Relaxed surfaces of KFeAsB3 (I4/mmm)

Miller indices refer to the conventional cell with roughly a = 4.1 Å, c = 18.0 Å. A slab's termination, or an adsorbate's site, needn't be the most stable one. Unless it was free, the lattice is the bulk crystal's, which may come from another functional.

A (001) slab (8 As, 24 B, 8 Fe and 8 K atoms), relaxed in r2SCAN with the first 22 atoms held:
48
Lattice="5.9903 0 0 0 6.0535 0 0 0 32.6487" pbc="T T F"
B 2.995 0 12.545
B 0 3.027 12.545
B 2.099 0.903 13.72
B 3.892 0.903 13.72
B 0.897 2.123 13.72
B 5.094 2.123 13.72
B 0.897 3.93 13.72
B 5.094 3.93 13.72
B 2.099 5.15 13.72
B 3.892 5.15 13.72
B 2.995 0 14.895
B 0 3.027 14.895
K 0 0 15.634
K 2.995 3.027 15.634
As 2.995 0 17.015
As 0 3.027 17.015
Fe 1.498 1.513 18.337
Fe 4.493 1.513 18.337
Fe 1.498 4.54 18.337
Fe 4.493 4.54 18.337
As 0 0 19.659
As 2.995 3.027 19.659
As 0 0 7.954
As 2.995 3.027 7.954
Fe 1.498 1.513 9.09
Fe 4.493 1.513 9.09
Fe 1.498 4.54 9.09
Fe 4.493 4.54 9.09
As 2.995 0 10.427
As 0 3.027 10.427
K 0 0 11.784
K 2.995 3.027 11.784
K 2.995 0 21.044
K 0 3.027 21.044
B 0 0 21.849
B 2.995 3.027 21.849
B 0.909 0.914 22.99
B 5.082 0.914 22.99
B 2.087 2.113 22.99
B 3.904 2.113 22.99
B 2.087 3.94 22.99
B 3.904 3.94 22.99
B 0.909 5.14 22.99
B 5.082 5.14 22.99
B 0 0 24.104
B 2.995 3.027 24.104
K 2.995 0 25.083
K 0 3.027 25.083

A (001) slab (8 As, 24 B, 8 Fe and 8 K atoms, net moment 1.9 μB), relaxed in r2SCAN with the first 24 atoms held:
48
Lattice="5.9903 0 0 0 6.0535 0 0 0 34.0299" pbc="T T F"
As 2.995 0 12.99
As 0 3.027 12.99
Fe 1.498 1.513 14.312
Fe 4.493 1.513 14.312
Fe 1.498 4.54 14.312
Fe 4.493 4.54 14.312
As 0 0 15.634
As 2.995 3.027 15.634
K 2.995 0 17.015
K 0 3.027 17.015
B 0 0 17.754
B 2.995 3.027 17.754
B 0.897 0.903 18.929
B 5.094 0.903 18.929
B 2.099 2.123 18.929
B 3.892 2.123 18.929
B 2.099 3.93 18.929
B 3.892 3.93 18.929
B 0.897 5.15 18.929
B 5.094 5.15 18.929
B 0 0 20.104
B 2.995 3.027 20.104
K 2.995 0 20.843
K 0 3.027 20.843
K 2.995 3.026 7.618
B 0 3.027 8.57
B 2.995 0.002 8.755
B 2.054 0.934 9.713
B 3.936 0.934 9.713
B 0.89 2.124 9.705
B 5.1 2.124 9.705
B 0.89 3.931 9.703
B 5.101 3.931 9.703
B 2.056 5.122 9.712
B 3.935 5.122 9.712
B 2.995 0 10.83
B 0 3.028 10.871
K 0 0.001 11.618
K 2.995 3.028 11.628
As 0 0.01 22.236
As 2.995 3.055 22.204
Fe 1.438 4.485 23.53
Fe 4.552 4.485 23.53
Fe 1.652 1.486 23.562
Fe 4.338 1.486 23.562
As 0 2.92 24.761
As 2.995 5.912 24.821
K 0 5.974 26.355
